Relaxed structures from a DFT study of these cases:
- a single Cu adatom on bare Ge(100), with buckled dimers (p(2×2))
- a 2-atom Cu cluster on bare Ge(100), with buckled dimers (p(2×2))
- a 3-atom Cu cluster on bare Ge(100), with buckled dimers (p(2×2))
- a 4-atom Cu cluster on bare Ge(100), with buckled dimers (p(2×2))
- a 5-atom Cu cluster on bare Ge(100), with buckled dimers (p(2×2))
- a 6-atom Cu cluster on bare Ge(100), with buckled dimers (p(2×2))

They can include metastable forms and reference structures, such as a clean host or a free molecule. Learned potentials proposed many of the starting structures, and made any amorphous part.

A slab (Cu2Ge56H16), relaxed in PBEsol with the first 32 atoms held:
74
Lattice="11.3135 0 0 0 11.3135 0 0 0 28.2" pbc="T T F"
H 3.683 0.842 2.007
H 9.322 0.855 2
H 4.815 1.974 2.007
H 10.459 1.992 2
H 0.855 3.665 2
H 6.499 3.683 2.007
H 1.992 4.802 2
H 7.63 4.815 2.007
H 3.665 6.512 2
H 9.34 6.499 2.007
H 4.802 7.648 2
H 10.472 7.63 2.007
H 0.842 9.34 2.007
H 6.512 9.322 2
H 1.974 10.472 2.007
H 7.648 10.459 2
Ge 2.828 0 2.938
Ge 8.485 0 2.938
Ge 0 2.828 2.938
Ge 5.657 2.828 2.938
Ge 2.828 5.657 2.938
Ge 8.485 5.657 2.938
Ge 0 8.485 2.938
Ge 5.657 8.485 2.938
Ge 1.414 1.414 4.352
Ge 7.071 1.414 4.352
Ge 4.243 4.242 4.352
Ge 9.899 4.242 4.352
Ge 1.414 7.071 4.352
Ge 7.071 7.071 4.352
Ge 4.243 9.899 4.352
Ge 9.899 9.899 4.352
Ge 11.311 0.01 5.759
Ge 8.513 2.81 5.759
Ge 2.792 2.864 5.775
Ge 0.024 5.631 5.762
Ge 5.645 5.661 5.758
Ge 2.851 8.456 5.758
Ge 8.459 8.509 5.771
Ge 5.656 11.311 5.775
Ge 4.203 1.42 7.129
Ge 7.049 4.202 7.108
Ge 9.886 7.056 7.086
Ge 1.43 9.89 7.107
Ge 9.976 1.472 7.231
Ge 4.191 6.999 7.234
Ge 1.405 4.256 7.288
Ge 7.058 9.916 7.263
Ge 5.673 2.778 8.521
Ge 8.489 5.623 8.466
Ge 0.003 8.453 8.457
Ge 2.844 11.268 8.534
Ge 8.582 0.095 8.692
Ge 5.569 8.398 8.698
Ge 0.047 2.848 8.803
Ge 2.813 5.619 8.798
Cu 6.482 10.505 9.695
Ge 7.188 7.078 9.999
Ge 9.959 9.834 9.981
Ge 7.076 1.56 10.101
Ge 4.244 4.036 10.144
Ge 9.721 4.24 10.129
Ge 1.416 7.255 10.114
Ge 4.106 9.903 10.113
Ge 1.676 1.485 10.169
Ge 6.413 4.91 10.844
Ge 0.81 10.623 10.841
Ge 10.534 6.442 10.959
Ge 8.767 8.271 11.523
Ge 5.419 0.243 11.631
Ge 8.063 3.219 11.736
Ge 2.435 8.911 11.73
Ge 3.514 2.211 11.785
Cu 7.085 9.893 12.059

A slab (Cu2Ge56H16), relaxed in rev-vdW-DF2 with the first 32 atoms held:
74
Lattice="11.3135 0 0 0 11.3135 0 0 0 28.2" pbc="T T F"
H 3.683 0.842 2.007
H 9.322 0.855 2
H 4.815 1.974 2.007
H 10.459 1.992 2
H 0.855 3.665 2
H 6.499 3.683 2.007
H 1.992 4.802 2
H 7.63 4.815 2.007
H 3.665 6.512 2
H 9.34 6.499 2.007
H 4.802 7.648 2
H 10.472 7.63 2.007
H 0.842 9.34 2.007
H 6.512 9.322 2
H 1.974 10.472 2.007
H 7.648 10.459 2
Ge 2.828 0 2.938
Ge 8.485 0 2.938
Ge 0 2.828 2.938
Ge 5.657 2.828 2.938
Ge 2.828 5.657 2.938
Ge 8.485 5.657 2.938
Ge 0 8.485 2.938
Ge 5.657 8.485 2.938
Ge 1.414 1.414 4.352
Ge 7.071 1.414 4.352
Ge 4.243 4.242 4.352
Ge 9.899 4.242 4.352
Ge 1.414 7.071 4.352
Ge 7.071 7.071 4.352
Ge 4.243 9.899 4.352
Ge 9.899 9.899 4.352
Ge 11.31 0.009 5.787
Ge 8.509 2.812 5.79
Ge 2.795 2.862 5.805
Ge 0.024 5.632 5.791
Ge 5.648 5.66 5.787
Ge 2.844 8.461 5.79
Ge 8.459 8.511 5.802
Ge 5.66 11.31 5.808
Ge 9.902 7.068 7.147
Ge 4.222 1.435 7.191
Ge 7.061 4.218 7.175
Ge 1.439 9.909 7.175
Ge 9.97 1.468 7.282
Ge 1.403 4.254 7.34
Ge 4.189 7 7.282
Ge 7.057 9.913 7.329
Ge 5.681 2.799 8.622
Ge 8.505 5.641 8.558
Ge 0.016 8.465 8.557
Ge 2.857 11.288 8.622
Ge 8.565 0.093 8.772
Ge 5.563 8.405 8.771
Ge 0.037 2.843 8.875
Ge 2.814 5.62 8.875
Cu 6.474 10.496 9.897
Ge 7.156 7.054 10.105
Ge 9.916 9.815 10.105
Ge 7.073 1.566 10.23
Ge 9.722 4.226 10.241
Ge 1.431 7.248 10.24
Ge 4.091 9.897 10.23
Ge 1.633 1.458 10.273
Ge 4.199 4.024 10.273
Ge 6.372 4.897 11.024
Ge 0.76 10.598 11.024
Ge 10.546 6.424 11.117
Ge 8.711 8.26 11.68
Ge 5.381 0.275 11.803
Ge 3.419 2.238 11.95
Ge 8.089 3.197 11.909
Ge 2.459 8.881 11.909
Cu 7.053 9.917 12.319

A slab (Cu3Ge56H16, net moment 1 μB), relaxed in r2SCAN+rVV10 with the first 32 atoms held:
75
Lattice="11.3135 0 0 0 11.3135 0 0 0 28.2" pbc="T T F"
H 3.683 0.842 2.007
H 9.322 0.855 2
H 4.815 1.974 2.007
H 10.459 1.992 2
H 0.855 3.665 2
H 6.499 3.683 2.007
H 1.992 4.802 2
H 7.63 4.815 2.007
H 3.665 6.512 2
H 9.34 6.499 2.007
H 4.802 7.648 2
H 10.472 7.63 2.007
H 0.842 9.34 2.007
H 6.512 9.322 2
H 1.974 10.472 2.007
H 7.648 10.459 2
Ge 2.828 0 2.938
Ge 8.485 0 2.938
Ge 0 2.828 2.938
Ge 5.657 2.828 2.938
Ge 2.828 5.657 2.938
Ge 8.485 5.657 2.938
Ge 0 8.485 2.938
Ge 5.657 8.485 2.938
Ge 1.414 1.414 4.352
Ge 7.071 1.414 4.352
Ge 4.243 4.242 4.352
Ge 9.899 4.242 4.352
Ge 1.414 7.071 4.352
Ge 7.071 7.071 4.352
Ge 4.243 9.899 4.352
Ge 9.899 9.899 4.352
Ge 11.309 0.015 5.761
Ge 8.52 2.805 5.77
Ge 2.773 2.883 5.754
Ge 0.007 5.649 5.784
Ge 5.642 5.661 5.761
Ge 2.851 8.45 5.77
Ge 8.472 8.498 5.759
Ge 5.665 11.305 5.76
Ge 4.209 1.448 7.052
Ge 7.085 4.241 7.107
Ge 9.889 7.081 7.138
Ge 1.416 9.884 7.107
Ge 7.075 9.895 7.216
Ge 9.962 1.443 7.252
Ge 1.397 4.26 7.289
Ge 4.213 7.008 7.252
Ge 2.818 0.037 8.444
Ge 5.62 2.839 8.444
Ge 8.514 5.613 8.529
Ge 0.043 8.456 8.529
Ge 5.665 8.426 8.619
Ge 8.543 11.305 8.619
Ge 0.037 2.848 8.808
Ge 2.809 5.62 8.808
Ge 7.104 1.526 9.838
Ge 4.131 9.866 9.838
Ge 7.179 7.085 10.027
Ge 9.884 9.791 10.027
Ge 1.666 1.465 10.128
Ge 4.191 3.991 10.128
Ge 9.846 4.336 10.165
Ge 1.321 7.124 10.165
Ge 6.316 4.945 10.857
Ge 0.712 10.654 10.856
Ge 5.275 0.382 11.202
Ge 8.048 3.242 11.502
Ge 10.635 6.335 11.486
Ge 2.414 8.922 11.502
Ge 8.699 8.271 11.589
Ge 3.423 2.233 11.81
Cu 6.968 10.002 12.123
Cu 7.227 1.175 12.282
Cu 4.482 9.743 12.281

A slab (Cu3Ge56H16, net moment 1 μB), relaxed in r2SCAN+rVV10 with the first 32 atoms held:
75
Lattice="11.3135 0 0 0 11.3135 0 0 0 28.2" pbc="T T F"
H 3.683 0.842 2.007
H 9.322 0.855 2
H 4.815 1.974 2.007
H 10.459 1.992 2
H 0.855 3.665 2
H 6.499 3.683 2.007
H 1.992 4.802 2
H 7.63 4.815 2.007
H 3.665 6.512 2
H 9.34 6.499 2.007
H 4.802 7.648 2
H 10.472 7.63 2.007
H 0.842 9.34 2.007
H 6.512 9.322 2
H 1.974 10.472 2.007
H 7.648 10.459 2
Ge 2.828 0 2.938
Ge 8.485 0 2.938
Ge 0 2.828 2.938
Ge 5.657 2.828 2.938
Ge 2.828 5.657 2.938
Ge 8.485 5.657 2.938
Ge 0 8.485 2.938
Ge 5.657 8.485 2.938
Ge 1.414 1.414 4.352
Ge 7.071 1.414 4.352
Ge 4.243 4.242 4.352
Ge 9.899 4.242 4.352
Ge 1.414 7.071 4.352
Ge 7.071 7.071 4.352
Ge 4.243 9.899 4.352
Ge 9.899 9.899 4.352
Ge 11.286 0.008 5.766
Ge 2.818 2.846 5.755
Ge 8.491 2.799 5.765
Ge 0.023 5.641 5.752
Ge 5.634 5.676 5.761
Ge 2.85 8.46 5.759
Ge 8.454 8.53 5.756
Ge 5.695 11.291 5.763
Ge 4.271 1.422 7.089
Ge 7.032 4.221 7.109
Ge 9.901 7.098 7.064
Ge 1.414 9.881 7.104
Ge 9.85 1.365 7.248
Ge 1.429 4.251 7.227
Ge 4.279 7.105 7.254
Ge 7.079 9.907 7.287
Ge 8.469 5.681 8.393
Ge 2.875 11.283 8.435
Ge 11.287 8.488 8.502
Ge 5.673 2.787 8.552
Ge 11.301 2.8 8.592
Ge 2.872 5.685 8.672
Ge 5.659 8.518 8.774
Ge 8.433 11.308 8.814
Ge 1.478 1.329 9.846
Ge 9.813 4.29 9.829
Ge 1.359 7.087 10.027
Ge 4.208 4.15 10.075
Ge 7.234 7.034 10.074
Ge 9.963 9.801 10.114
Ge 4.308 10.153 10.144
Ge 6.878 1.406 10.195
Ge 6.398 4.904 10.927
Ge 2.166 9.252 10.893
Ge 3.079 2.416 11.441
Ge 8.142 3.177 11.416
Ge 10.996 5.858 11.386
Ge 9.184 7.799 11.434
Ge 0.399 10.927 11.438
Ge 5.097 0.566 11.848
Cu 1.359 4.129 12.095
Cu 0.815 1.804 12.217
Cu 10.32 3.645 12.227

A slab (Cu3Ge56H16), relaxed in r2SCAN+rVV10 with the first 32 atoms held:
75
Lattice="11.3135 0 0 0 11.3135 0 0 0 28.2" pbc="T T F"
H 3.683 0.842 2.007
H 9.322 0.855 2
H 4.815 1.974 2.007
H 10.459 1.992 2
H 0.855 3.665 2
H 6.499 3.683 2.007
H 1.992 4.802 2
H 7.63 4.815 2.007
H 3.665 6.512 2
H 9.34 6.499 2.007
H 4.802 7.648 2
H 10.472 7.63 2.007
H 0.842 9.34 2.007
H 6.512 9.322 2
H 1.974 10.472 2.007
H 7.648 10.459 2
Ge 2.828 0 2.938
Ge 8.485 0 2.938
Ge 0 2.828 2.938
Ge 5.657 2.828 2.938
Ge 2.828 5.657 2.938
Ge 8.485 5.657 2.938
Ge 0 8.485 2.938
Ge 5.657 8.485 2.938
Ge 1.414 1.414 4.352
Ge 7.071 1.414 4.352
Ge 4.243 4.242 4.352
Ge 9.899 4.242 4.352
Ge 1.414 7.071 4.352
Ge 7.071 7.071 4.352
Ge 4.243 9.899 4.352
Ge 9.899 9.899 4.352
Ge 2.808 2.84 5.747
Ge 0.009 5.638 5.747
Ge 11.292 0.021 5.766
Ge 8.511 2.803 5.766
Ge 5.651 5.682 5.767
Ge 2.857 8.476 5.766
Ge 8.439 8.521 5.76
Ge 5.69 11.271 5.761
Ge 4.236 1.389 7.074
Ge 7.101 4.258 7.117
Ge 9.874 7.069 7.072
Ge 1.434 9.926 7.117
Ge 1.392 4.221 7.207
Ge 4.299 7.124 7.241
Ge 9.862 1.372 7.259
Ge 7.065 9.896 7.29
Ge 5.706 2.767 8.424
Ge 11.257 8.53 8.423
Ge 8.483 5.697 8.527
Ge 2.871 11.305 8.529
Ge 2.841 5.671 8.552
Ge 11.279 2.79 8.664
Ge 5.685 8.515 8.807
Ge 8.469 11.295 8.785
Ge 4.263 4.133 9.804
Ge 1.308 7.092 9.81
Ge 1.496 1.434 10.048
Ge 9.926 4.323 10.047
Ge 6.845 1.358 10.136
Ge 7.266 7.1 10.143
Ge 9.85 9.671 10.134
Ge 4.272 10.093 10.148
Ge 7.755 3.502 10.873
Ge 0.681 10.576 10.88
Ge 6.046 5.266 11.26
Ge 2.445 8.865 11.275
Ge 3.198 2.57 11.444
Ge 11.062 6.02 11.452
Ge 5.086 0.566 11.796
Ge 9.056 7.909 11.786
Cu 1.526 4.345 12.046
Cu 3.865 4.88 12.129
Cu 2.055 6.684 12.138

A slab (Cu3Ge56H16, net moment 1 μB), relaxed in r2SCAN+rVV10 with the first 32 atoms held:
75
Lattice="11.3135 0 0 0 11.3135 0 0 0 28.2" pbc="T T F"
H 3.683 0.842 2.007
H 9.322 0.855 2
H 4.815 1.974 2.007
H 10.459 1.992 2
H 0.855 3.665 2
H 6.499 3.683 2.007
H 1.992 4.802 2
H 7.63 4.815 2.007
H 3.665 6.512 2
H 9.34 6.499 2.007
H 4.802 7.648 2
H 10.472 7.63 2.007
H 0.842 9.34 2.007
H 6.512 9.322 2
H 1.974 10.472 2.007
H 7.648 10.459 2
Ge 2.828 0 2.938
Ge 8.485 0 2.938
Ge 0 2.828 2.938
Ge 5.657 2.828 2.938
Ge 2.828 5.657 2.938
Ge 8.485 5.657 2.938
Ge 0 8.485 2.938
Ge 5.657 8.485 2.938
Ge 1.414 1.414 4.352
Ge 7.071 1.414 4.352
Ge 4.243 4.242 4.352
Ge 9.899 4.242 4.352
Ge 1.414 7.071 4.352
Ge 7.071 7.071 4.352
Ge 4.243 9.899 4.352
Ge 9.899 9.899 4.352
Ge 11.282 0.022 5.75
Ge 8.513 2.792 5.747
Ge 5.635 5.688 5.75
Ge 2.864 8.457 5.746
Ge 2.817 2.84 5.769
Ge 0.013 5.644 5.773
Ge 8.442 8.528 5.782
Ge 5.681 11.29 5.762
Ge 7.041 4.202 7.049
Ge 1.455 9.929 7.049
Ge 4.251 1.406 7.099
Ge 9.885 7.085 7.117
Ge 9.843 1.356 7.247
Ge 4.3 7.126 7.247
Ge 1.411 4.245 7.257
Ge 7.057 9.913 7.295
Ge 5.704 2.772 8.47
Ge 8.447 5.555 8.474
Ge 0.102 8.523 8.474
Ge 2.885 11.267 8.47
Ge 11.262 2.731 8.691
Ge 2.926 5.707 8.691
Ge 5.677 8.521 8.803
Ge 8.448 11.292 8.803
Cu 0.719 4.938 9.697
Cu 10.129 6.842 9.792
Ge 1.536 1.361 9.972
Ge 4.295 4.121 9.972
Ge 7.007 1.547 10.148
Ge 9.731 4.181 10.111
Ge 7.268 7.078 10.146
Ge 1.476 7.239 10.111
Ge 9.892 9.702 10.146
Ge 4.109 9.963 10.148
Ge 6.425 4.919 10.884
Ge 0.738 10.545 10.884
Ge 4.998 0.658 11.374
Ge 3.124 2.533 11.483
Ge 8.068 3.202 11.737
Ge 2.454 8.902 11.737
Ge 11.085 5.885 11.79
Ge 9.03 7.94 11.804
Cu 1.481 4.176 11.971

A slab (Cu3Ge56H16, net moment 1 μB), relaxed in r2SCAN+rVV10 with the first 32 atoms held:
75
Lattice="11.3135 0 0 0 11.3135 0 0 0 28.2" pbc="T T F"
H 3.683 0.842 2.007
H 9.322 0.855 2
H 4.815 1.974 2.007
H 10.459 1.992 2
H 0.855 3.665 2
H 6.499 3.683 2.007
H 1.992 4.802 2
H 7.63 4.815 2.007
H 3.665 6.512 2
H 9.34 6.499 2.007
H 4.802 7.648 2
H 10.472 7.63 2.007
H 0.842 9.34 2.007
H 6.512 9.322 2
H 1.974 10.472 2.007
H 7.648 10.459 2
Ge 2.828 0 2.938
Ge 8.485 0 2.938
Ge 0 2.828 2.938
Ge 5.657 2.828 2.938
Ge 2.828 5.657 2.938
Ge 8.485 5.657 2.938
Ge 0 8.485 2.938
Ge 5.657 8.485 2.938
Ge 1.414 1.414 4.352
Ge 7.071 1.414 4.352
Ge 4.243 4.242 4.352
Ge 9.899 4.242 4.352
Ge 1.414 7.071 4.352
Ge 7.071 7.071 4.352
Ge 4.243 9.899 4.352
Ge 9.899 9.899 4.352
Ge 8.52 2.808 5.746
Ge 5.639 5.679 5.743
Ge 11.296 0.028 5.755
Ge 2.819 2.825 5.771
Ge 0.013 5.634 5.771
Ge 2.854 8.462 5.755
Ge 8.447 8.517 5.775
Ge 5.668 11.297 5.763
Ge 4.223 1.383 7.13
Ge 7.036 4.2 7.057
Ge 9.87 7.057 7.116
Ge 1.407 9.891 7.073
Ge 9.899 1.425 7.242
Ge 4.292 7.097 7.232
Ge 1.414 4.229 7.258
Ge 7.06 9.921 7.267
Ge 5.651 2.808 8.48
Ge 8.439 5.563 8.478
Ge 11.305 8.512 8.475
Ge 2.797 11.271 8.508
Ge 8.469 0.047 8.693
Ge 2.93 5.65 8.682
Ge 11.308 2.757 8.796
Ge 5.669 8.499 8.751
Cu 0.619 5.075 9.634
Ge 1.508 7.272 10.017
Ge 9.908 9.862 10.027
Ge 1.572 1.337 10.11
Ge 7.075 1.554 10.079
Ge 4.268 4.101 10.064
Cu 9.811 6.829 10.113
Ge 4.042 9.827 10.114
Ge 9.698 4.234 10.189
Ge 7.234 7.13 10.158
Ge 4.918 0.685 10.824
Ge 6.408 4.965 10.894
Ge 0.539 10.715 11.329
Ge 3.271 2.396 11.646
Cu 11.206 8.188 11.723
Ge 8.015 3.213 11.763
Ge 8.746 8.421 11.773
Ge 2.431 8.825 11.823
Ge 11.179 5.765 11.872

A slab (Cu3Ge56H16), relaxed in PBEsol with the first 32 atoms held:
75
Lattice="11.3135 0 0 0 11.3135 0 0 0 28.2" pbc="T T F"
H 3.683 0.842 2.007
H 9.322 0.855 2
H 4.815 1.974 2.007
H 10.459 1.992 2
H 0.855 3.665 2
H 6.499 3.683 2.007
H 1.992 4.802 2
H 7.63 4.815 2.007
H 3.665 6.512 2
H 9.34 6.499 2.007
H 4.802 7.648 2
H 10.472 7.63 2.007
H 0.842 9.34 2.007
H 6.512 9.322 2
H 1.974 10.472 2.007
H 7.648 10.459 2
Ge 2.828 0 2.938
Ge 8.485 0 2.938
Ge 0 2.828 2.938
Ge 5.657 2.828 2.938
Ge 2.828 5.657 2.938
Ge 8.485 5.657 2.938
Ge 0 8.485 2.938
Ge 5.657 8.485 2.938
Ge 1.414 1.414 4.352
Ge 7.071 1.414 4.352
Ge 4.243 4.242 4.352
Ge 9.899 4.242 4.352
Ge 1.414 7.071 4.352
Ge 7.071 7.071 4.352
Ge 4.243 9.899 4.352
Ge 9.899 9.899 4.352
Ge 11.288 0.004 5.78
Ge 2.814 2.847 5.759
Ge 8.492 2.8 5.781
Ge 0.017 5.645 5.76
Ge 5.635 5.677 5.774
Ge 2.851 8.461 5.774
Ge 8.455 8.528 5.765
Ge 5.697 11.286 5.766
Ge 4.272 1.422 7.083
Ge 7.039 4.23 7.133
Ge 9.906 7.103 7.083
Ge 1.403 9.865 7.134
Ge 1.427 4.255 7.228
Ge 9.841 1.353 7.262
Ge 4.287 7.113 7.271
Ge 7.078 9.908 7.292
Ge 8.454 5.709 8.437
Ge 2.883 11.279 8.438
Ge 5.664 2.788 8.556
Ge 11.295 2.806 8.622
Ge 11.277 8.489 8.559
Ge 2.864 5.688 8.699
Ge 5.682 8.508 8.827
Ge 8.449 11.272 8.861
Ge 1.492 1.337 9.855
Ge 9.833 4.324 9.854
Ge 4.208 4.141 10.081
Ge 1.316 7.03 10.082
Ge 6.866 1.392 10.185
Ge 7.358 7.149 10.153
Ge 9.88 9.688 10.191
Ge 4.322 10.183 10.155
Ge 6.45 4.943 10.881
Ge 2.118 9.272 10.884
Ge 8.108 3.183 11.446
Ge 3.08 2.43 11.523
Ge 10.916 5.91 11.529
Ge 0.359 10.933 11.453
Ge 5.061 0.605 11.897
Ge 9.087 7.888 11.899
Cu 1.321 4.149 12.045
Cu 0.803 1.814 12.21
Cu 10.299 3.63 12.205

A slab (Cu3Ge56H16), relaxed in rev-vdW-DF2 with the first 32 atoms held:
75
Lattice="11.3135 0 0 0 11.3135 0 0 0 28.2" pbc="T T F"
H 3.683 0.842 2.007
H 9.322 0.855 2
H 4.815 1.974 2.007
H 10.459 1.992 2
H 0.855 3.665 2
H 6.499 3.683 2.007
H 1.992 4.802 2
H 7.63 4.815 2.007
H 3.665 6.512 2
H 9.34 6.499 2.007
H 4.802 7.648 2
H 10.472 7.63 2.007
H 0.842 9.34 2.007
H 6.512 9.322 2
H 1.974 10.472 2.007
H 7.648 10.459 2
Ge 2.828 0 2.938
Ge 8.485 0 2.938
Ge 0 2.828 2.938
Ge 5.657 2.828 2.938
Ge 2.828 5.657 2.938
Ge 8.485 5.657 2.938
Ge 0 8.485 2.938
Ge 5.657 8.485 2.938
Ge 1.414 1.414 4.352
Ge 7.071 1.414 4.352
Ge 4.243 4.242 4.352
Ge 9.899 4.242 4.352
Ge 1.414 7.071 4.352
Ge 7.071 7.071 4.352
Ge 4.243 9.899 4.352
Ge 9.899 9.899 4.352
Ge 11.289 0.006 5.814
Ge 2.813 2.848 5.791
Ge 8.491 2.803 5.813
Ge 0.015 5.646 5.79
Ge 5.637 5.673 5.804
Ge 2.845 8.465 5.803
Ge 8.455 8.529 5.795
Ge 5.691 11.293 5.796
Ge 9.906 7.105 7.144
Ge 4.269 1.428 7.151
Ge 7.04 4.234 7.2
Ge 1.405 9.87 7.199
Ge 9.85 1.365 7.322
Ge 1.417 4.25 7.287
Ge 4.281 7.11 7.32
Ge 7.075 9.913 7.343
Ge 8.46 5.712 8.533
Ge 2.876 11.292 8.538
Ge 11.273 8.492 8.648
Ge 5.663 2.794 8.654
Ge 11.293 2.814 8.737
Ge 2.853 5.69 8.779
Ge 5.674 8.509 8.899
Ge 8.45 11.284 8.938
Ge 1.485 1.337 10.006
Ge 9.821 4.326 10.002
Ge 4.191 4.148 10.203
Ge 1.31 7.029 10.202
Ge 6.86 1.379 10.305
Ge 7.348 7.169 10.257
Ge 9.865 9.694 10.299
Ge 4.329 10.176 10.265
Ge 6.427 4.967 11.051
Ge 2.127 9.262 11.055
Ge 8.114 3.179 11.606
Ge 0.339 10.938 11.631
Ge 3.089 2.418 11.694
Ge 10.893 5.925 11.686
Ge 5.097 0.557 12.073
Ge 9.034 7.938 12.071
Cu 1.326 4.168 12.257
Cu 0.789 1.812 12.466
Cu 10.28 3.647 12.496

A slab (Cu3Ge56H16), relaxed in PBEsol with the first 32 atoms held:
75
Lattice="11.3135 0 0 0 11.3135 0 0 0 28.2" pbc="T T F"
H 3.683 0.842 2.007
H 9.322 0.855 2
H 4.815 1.974 2.007
H 10.459 1.992 2
H 0.855 3.665 2
H 6.499 3.683 2.007
H 1.992 4.802 2
H 7.63 4.815 2.007
H 3.665 6.512 2
H 9.34 6.499 2.007
H 4.802 7.648 2
H 10.472 7.63 2.007
H 0.842 9.34 2.007
H 6.512 9.322 2
H 1.974 10.472 2.007
H 7.648 10.459 2
Ge 2.828 0 2.938
Ge 8.485 0 2.938
Ge 0 2.828 2.938
Ge 5.657 2.828 2.938
Ge 2.828 5.657 2.938
Ge 8.485 5.657 2.938
Ge 0 8.485 2.938
Ge 5.657 8.485 2.938
Ge 1.414 1.414 4.352
Ge 7.071 1.414 4.352
Ge 4.243 4.242 4.352
Ge 9.899 4.242 4.352
Ge 1.414 7.071 4.352
Ge 7.071 7.071 4.352
Ge 4.243 9.899 4.352
Ge 9.899 9.899 4.352
Ge 11.279 0.029 5.756
Ge 2.819 2.836 5.774
Ge 8.513 2.791 5.76
Ge 0.018 5.636 5.772
Ge 5.627 5.691 5.756
Ge 2.866 8.458 5.76
Ge 8.441 8.527 5.789
Ge 5.674 11.293 5.777
Ge 4.23 1.399 7.125
Ge 7.003 4.173 7.06
Ge 9.882 7.062 7.117
Ge 1.463 9.947 7.061
Ge 9.838 1.349 7.268
Ge 1.413 4.244 7.265
Ge 4.309 7.133 7.268
Ge 7.06 9.913 7.305
Ge 5.69 2.748 8.524
Ge 8.424 5.538 8.469
Ge 0.087 8.526 8.455
Ge 2.883 11.254 8.539
Ge 11.29 2.716 8.724
Ge 2.939 5.685 8.721
Ge 5.687 8.527 8.849
Ge 8.446 11.288 8.849
Cu 0.656 5.002 9.651
Cu 10.101 6.847 9.793
Ge 4.277 4.096 10.048
Ge 1.592 1.427 10.069
Ge 9.69 4.136 10.079
Ge 1.513 7.289 10.065
Ge 6.903 1.434 10.199
Ge 7.315 7.084 10.179
Ge 9.93 9.69 10.163
Ge 4.223 10.062 10.21
Ge 6.462 4.891 10.873
Ge 0.807 10.553 10.882
Ge 3.179 2.526 11.653
Ge 8.049 3.172 11.775
Cu 1.476 4.166 11.844
Ge 11.087 5.906 11.818
Ge 2.482 8.915 11.778
Ge 5.09 0.575 11.868
Ge 9.099 7.915 11.857

A slab (Cu3Ge56H16), relaxed in rev-vdW-DF2 with the first 32 atoms held:
75
Lattice="11.3135 0 0 0 11.3135 0 0 0 28.2" pbc="T T F"
H 3.683 0.842 2.007
H 9.322 0.855 2
H 4.815 1.974 2.007
H 10.459 1.992 2
H 0.855 3.665 2
H 6.499 3.683 2.007
H 1.992 4.802 2
H 7.63 4.815 2.007
H 3.665 6.512 2
H 9.34 6.499 2.007
H 4.802 7.648 2
H 10.472 7.63 2.007
H 0.842 9.34 2.007
H 6.512 9.322 2
H 1.974 10.472 2.007
H 7.648 10.459 2
Ge 2.828 0 2.938
Ge 8.485 0 2.938
Ge 0 2.828 2.938
Ge 5.657 2.828 2.938
Ge 2.828 5.657 2.938
Ge 8.485 5.657 2.938
Ge 0 8.485 2.938
Ge 5.657 8.485 2.938
Ge 1.414 1.414 4.352
Ge 7.071 1.414 4.352
Ge 4.243 4.242 4.352
Ge 9.899 4.242 4.352
Ge 1.414 7.071 4.352
Ge 7.071 7.071 4.352
Ge 4.243 9.899 4.352
Ge 9.899 9.899 4.352
Ge 11.282 0.027 5.785
Ge 2.818 2.838 5.803
Ge 8.508 2.799 5.793
Ge 0.019 5.638 5.805
Ge 5.63 5.688 5.785
Ge 2.858 8.462 5.792
Ge 8.443 8.527 5.815
Ge 5.675 11.296 5.805
Ge 7.013 4.191 7.135
Ge 1.466 9.957 7.134
Ge 4.244 1.413 7.183
Ge 9.893 7.077 7.177
Ge 9.841 1.352 7.316
Ge 1.413 4.244 7.325
Ge 4.305 7.129 7.316
Ge 7.059 9.911 7.356
Ge 5.704 2.756 8.623
Ge 8.442 5.57 8.557
Ge 0.087 8.529 8.557
Ge 2.9 11.266 8.623
Ge 11.292 2.72 8.799
Ge 2.937 5.678 8.799
Ge 5.675 8.525 8.919
Ge 8.445 11.295 8.919
Cu 0.664 4.993 9.867
Cu 10.103 6.867 10.001
Ge 1.582 1.411 10.173
Ge 4.247 4.075 10.173
Ge 9.679 4.129 10.187
Ge 1.528 7.291 10.187
Ge 6.908 1.42 10.318
Ge 7.274 7.073 10.286
Ge 9.898 9.697 10.286
Ge 4.237 10.062 10.318
Ge 6.425 4.877 11.052
Ge 0.78 10.545 11.052
Ge 3.168 2.489 11.809
Ge 8.076 3.15 11.943
Ge 2.507 8.894 11.943
Ge 5.132 0.525 12.04
Ge 11.063 5.906 12.028
Ge 9.002 7.968 12.018
Cu 1.489 4.168 12.102
